Relaxed point defects in MgBeSe2 (I-42d)

Each is one defect in a periodic cell, named by the atoms that it adds and removes. Nearby atoms may have rearranged, and its site needn't be the most stable one. Unless it was free, the lattice is the bulk crystal's, which may come from another functional.

Li in place of one Mg atom (Be12LiMg11Se24, charge +1), relaxed in r2SCAN:
48
Lattice="2.8222 -8.4665 -5.3575 2.8222 8.4665 -5.3575 8.4665 -2.8222 5.3575" pbc="T T T"
Mg 5.631 -2.819 -8.064
Be 8.613 -0.169 -7.977
Mg 5.453 2.946 -7.977
Se 4.242 1.128 -6.762
Se 4.273 -4.538 -6.712
Se 7.063 -1.19 -6.697
Be 5.746 -5.704 -5.509
Be 5.664 0.004 -5.391
Mg 2.857 2.802 -5.368
Mg 8.422 -2.878 -5.328
Li 13.668 -2.614 -5.031
Se 4.738 -7.491 -4.344
Se 10.118 -1.414 -4.056
Se 6.823 1.434 -4.077
Se 6.711 -4.327 -4.008
Se 12.364 -4.311 -3.981
Se 4.456 -1.387 -4.05
Se 4.511 4.266 -4.037
Be 10.886 2.541 -3.053
Mg 8.474 -5.689 -2.723
Be 11.242 -2.87 -2.735
Be 5.6 -2.81 -2.733
Mg 8.453 -0.01 -2.715
Mg 2.868 0.105 -2.684
Be 5.715 2.852 -2.734
Mg 8.649 5.559 -2.412
Se 6.99 -7.26 -1.351
Se 9.838 -3.985 -1.38
Se 4.093 -3.841 -1.39
Se 7.046 -1.694 -1.401
Se 4.374 1.679 -1.406
Se 9.927 -9.553 -1.27
Se 9.903 1.67 -1.35
Se 7.053 3.948 -1.298
Se 1.634 -0.892 -0.574
Be 8.419 -8.479 -0.082
Mg 11.326 -5.619 -0.112
Mg 5.544 -5.545 -0.087
Be 8.474 -2.824 -0.065
Mg 5.683 -0.052 0.004
Be 8.421 2.8 0.035
Be 2.925 -2.67 0.243
Se 9.592 -7.007 1.235
Se 7.274 -4.217 1.296
Se 9.619 -1.431 1.304
Se 7.324 1.352 1.335
Se 4.248 -1.523 1.544
Be 8.472 -0.03 2.683

Li in place of one Mg atom (Be12LiMg11Se24, charge +2, atomic moments summing to 0.7 μB), loosely relaxed in r2SCAN:
48
Lattice="2.8222 -8.4665 -5.3575 2.8222 8.4665 -5.3575 8.4665 -2.8222 5.3575" pbc="T T T"
Li 5.632 -0.008 -10.673
Mg 5.621 -2.841 -8.039
Be 8.45 0.006 -7.687
Mg 5.384 3.092 -7.73
Se 4.227 1.14 -6.704
Se 4.266 -4.56 -6.643
Se 7.002 -1.201 -6.616
Be 5.449 5.716 -5.452
Be 5.818 -5.686 -5.447
Mg 2.854 -2.819 -5.373
Mg 8.422 2.854 -5.355
Mg 8.439 -2.861 -5.308
Be 5.608 0.003 -5.323
Be 11.269 -0.023 -5.34
Se 4.899 -7.525 -4.277
Se 6.802 1.416 -4.064
Se 4.483 4.274 -4.063
Se 6.77 -4.289 -3.985
Se 12.42 -4.281 -4.044
Se 4.467 -1.408 -4.003
Se 10.134 -1.431 -4.039
Be 5.679 2.857 -2.788
Mg 8.478 -5.642 -2.665
Be 5.634 -2.795 -2.702
Be 11.297 -2.803 -2.729
Mg 2.777 -0.004 -2.677
Mg 8.455 -0.005 -2.73
Be 11.235 2.809 -2.73
Mg 8.898 5.329 -2.252
Se 4.308 1.695 -1.485
Se 9.914 -3.975 -1.366
Se 1.266 -1.671 -1.415
Se 7.064 -1.672 -1.367
Se 9.845 1.644 -1.368
Se 7.076 -7.275 -1.265
Se 4.233 -3.859 -1.276
Se 7.018 3.972 -1.35
Se 9.932 -9.599 -1.25
Mg 5.74 0.101 -0.112
Be 8.481 -2.79 -0.028
Mg 11.242 -0.01 0.021
Be 8.437 2.807 0.004
Se 3.593 -0.954 1.1
Se 9.613 -7.046 1.295
Se 7.331 -4.251 1.253
Se 9.595 -1.423 1.345
Se 7.329 1.394 1.384
Be 8.489 -0.015 2.716

Li in place of one Mg atom (Be24LiMg23Se48, charge -1), relaxed in r2SCAN:
96
Lattice="-8.4665 -8.4665 -5.3575 8.4665 -8.4665 -5.3575 5.6443 -5.6443 10.715" pbc="T T T"
Se 1.676 -15.548 -9.415
Mg 0.022 -14.163 -8.101
Se 1.419 -18.09 -6.702
Se 1.395 -12.454 -6.72
Se -4.22 -12.45 -6.704
Be 0.005 -16.934 -5.374
Mg 2.816 -14.114 -5.382
Be 0.004 -11.296 -5.369
Mg -2.837 -8.47 -5.36
Be 5.652 -11.27 -5.329
Se 6.795 -9.856 -4.055
Se 4.493 -18.336 -4.023
Se 1.158 -15.522 -4.022
Se -1.153 -12.701 -4.021
Se 4.476 -12.717 -4.021
Se -4.491 -9.886 -4.024
Se 1.157 -9.878 -4.027
Se -1.156 -7.061 -4.027
Se 4.49 -7.048 -4.026
Mg 2.824 -16.936 -2.679
Be 0.004 -14.112 -2.683
Be 5.648 -14.108 -2.679
Mg -2.828 -11.288 -2.685
Mg 2.826 -11.292 -2.686
Mg 8.449 -11.24 -2.737
Be 0.001 -8.468 -2.684
Be 5.659 -8.497 -2.715
Be -5.658 -8.439 -2.71
Mg -2.822 -5.638 -2.678
Mg 2.829 -5.644 -2.688
Se 7.074 -12.949 -1.356
Se 7.057 -7.322 -1.352
Se 4.258 -20.903 -1.303
Se -1.407 -15.264 -1.342
Se 4.235 -15.264 -1.337
Se 1.414 -12.957 -1.339
Se -1.403 -9.625 -1.34
Se 4.226 -9.623 -1.343
Se -4.223 -7.313 -1.344
Se 1.408 -7.31 -1.34
Se -1.418 -3.977 -1.338
Be 2.843 -19.759 -0.032
Mg -0.001 -16.928 0.018
Mg 5.644 -16.945 -0.001
Be -2.819 -14.112 0.011
Be 2.82 -14.113 0.007
Be 8.474 -14.102 -0.001
Mg -0.004 -11.298 0.012
Mg 5.656 -11.287 -0.024
Mg 11.286 -11.287 0.005
Be -2.82 -8.464 -0.003
Be 2.825 -8.465 -0.006
Mg 5.656 -5.654 -0.02
Mg -0.001 -5.63 -0.002
Be 2.803 -2.817 -0.033
Li 0.001 -0.002 -0.002
Se 3.977 -18.341 1.34
Se 7.312 -15.519 1.331
Se -1.671 -12.697 1.346
Se 3.985 -12.691 1.331
Se 1.669 -9.872 1.336
Se 7.315 -9.88 1.33
Se -1.659 -7.056 1.339
Se 3.982 -7.057 1.339
Se 1.671 -4.236 1.341
Se 1.656 -15.502 1.354
Se 9.635 -12.711 1.352
Be 2.823 -16.931 2.67
Be 8.468 -16.931 2.679
Mg -0.051 -14.133 2.737
Mg 5.646 -14.113 2.672
Mg 11.34 -14.088 2.736
Be -2.853 -11.302 2.708
Be 2.82 -11.29 2.676
Be 8.472 -11.29 2.673
Mg -0.001 -8.468 2.69
Mg 5.653 -8.47 2.675
Be 2.823 -5.639 2.676
Se 4.236 -15.776 4.016
Se 9.878 -15.782 4.013
Se 1.417 -12.442 4.009
Se 7.056 -12.448 4.014
Se -1.405 -10.135 4.021
Se 4.235 -10.133 4.013
Se 9.862 -10.121 4.015
Se 1.419 -6.797 4.019
Se 4.237 -4.493 4.021
Mg 8.484 -14.112 5.353
Be -0.005 -11.311 5.382
Be 5.648 -11.29 5.355
Mg 2.832 -8.458 5.372
Se 1.161 -9.867 6.697
Se 6.797 -9.886 6.694
Se 4.497 -7.054 6.705
Be 5.674 -8.455 8.065
Se 7.03 -7.321 9.41
